Relaxed point defects in ZnNiO2 (R-3m)

Each is one defect in a periodic cell, named by the atoms that it adds and removes. Nearby atoms may have rearranged, and its site needn't be the most stable one. Unless it was free, the lattice is the bulk crystal's, which may come from another functional.

One Ni vacancy (Ni23O48Zn24, net moment 1.1 μB), relaxed in r2SCAN+U:
95
Lattice="0 10.3611 0 -8.9729 -5.1805 0 -20.9369 -13.8148 9.7556" pbc="T T T"
Zn -8.993 0.009 0.016
Zn -2.968 0.011 0.019
Zn -5.987 5.156 0.02
O -10.482 -4.327 1.241
O -5.977 -1.732 1.232
O -10.454 0.85 1.236
O -2.997 3.449 1.245
O -8.973 3.452 1.248
O -5.986 3.47 1.238
O -7.506 -4.316 1.269
O -8.982 -1.759 1.263
O -2.977 -1.751 1.262
O -7.469 0.879 1.262
O -4.502 0.89 1.265
O -4.46 6.052 1.263
Ni -13.46 -6.04 2.419
Ni -11.969 -3.453 2.447
Ni -5.983 -3.451 2.427
Ni -13.457 -0.855 2.44
Ni -10.471 -0.873 2.438
Ni -7.47 -0.868 2.419
Ni -11.959 1.726 2.431
Ni -8.968 1.729 2.446
Ni -5.987 1.725 2.432
Ni -10.468 -6.048 2.459
Ni -8.972 -3.456 2.451
Ni -7.484 4.322 2.46
O -16.421 -7.771 3.611
O -13.447 -7.762 3.635
O -14.955 -5.178 3.628
O -11.978 -5.158 3.615
O -8.978 -5.174 3.646
O -16.458 -2.605 3.615
O -13.473 -2.577 3.642
O -10.494 -2.6 3.614
O -14.944 0.032 3.615
O -11.957 0.005 3.632
O -8.969 -0.016 3.641
O -10.453 2.565 3.613
Zn -17.941 -6.882 4.86
Zn -14.974 -6.91 4.88
Zn -11.987 -6.917 4.859
Zn -19.445 -4.299 4.887
Zn -16.443 -4.301 4.883
Zn -13.448 -4.334 4.883
Zn -14.935 -1.736 4.863
Zn -11.944 -1.73 4.889
Zn -13.473 0.852 4.884
Zn -19.391 -9.528 4.985
Zn -16.499 -9.525 4.981
Zn -17.945 -1.663 4.987
O -19.56 -11.294 6.028
O -17.944 -8.496 6.026
O -16.334 -0.93 6.03
O -20.936 -8.635 6.117
O -14.956 -8.634 6.118
O -19.449 -6.027 6.118
O -16.442 -6.025 6.12
O -13.481 -6.049 6.119
O -20.95 -3.471 6.119
O -17.944 -3.45 6.117
O -14.942 -3.472 6.12
O -13.437 -0.867 6.118
Ni -22.433 -12.951 7.316
Ni -23.928 -10.361 7.317
Ni -20.9 -10.363 7.317
Ni -22.432 -7.771 7.317
Ni -19.422 -7.804 7.316
Ni -16.469 -7.802 7.316
Ni -23.965 -5.179 7.317
Ni -20.937 -5.18 7.317
Ni -17.946 -5.18 7.317
Ni -19.424 -2.558 7.318
Ni -16.471 -2.556 7.318
O -26.92 -12.09 8.518
O -23.915 -12.071 8.514
O -20.936 -12.088 8.516
O -25.416 -9.514 8.516
O -22.455 -9.494 8.515
O -23.929 -6.906 8.515
O -20.95 -6.889 8.513
O -22.411 -4.313 8.513
O -19.451 -4.335 8.514
O -25.306 -14.608 8.606
O -19.559 -9.431 8.603
O -26.921 -7.044 8.607
Zn -26.92 -13.876 9.646
Zn -28.365 -16.377 9.653
Zn -25.473 -16.374 9.65
Zn -25.419 -11.241 9.746
Zn -22.419 -11.214 9.749
Zn -23.948 -8.631 9.745
Zn -22.444 -6.027 9.75
Zn -28.423 -11.24 9.75
Zn -29.892 -8.632 9.753
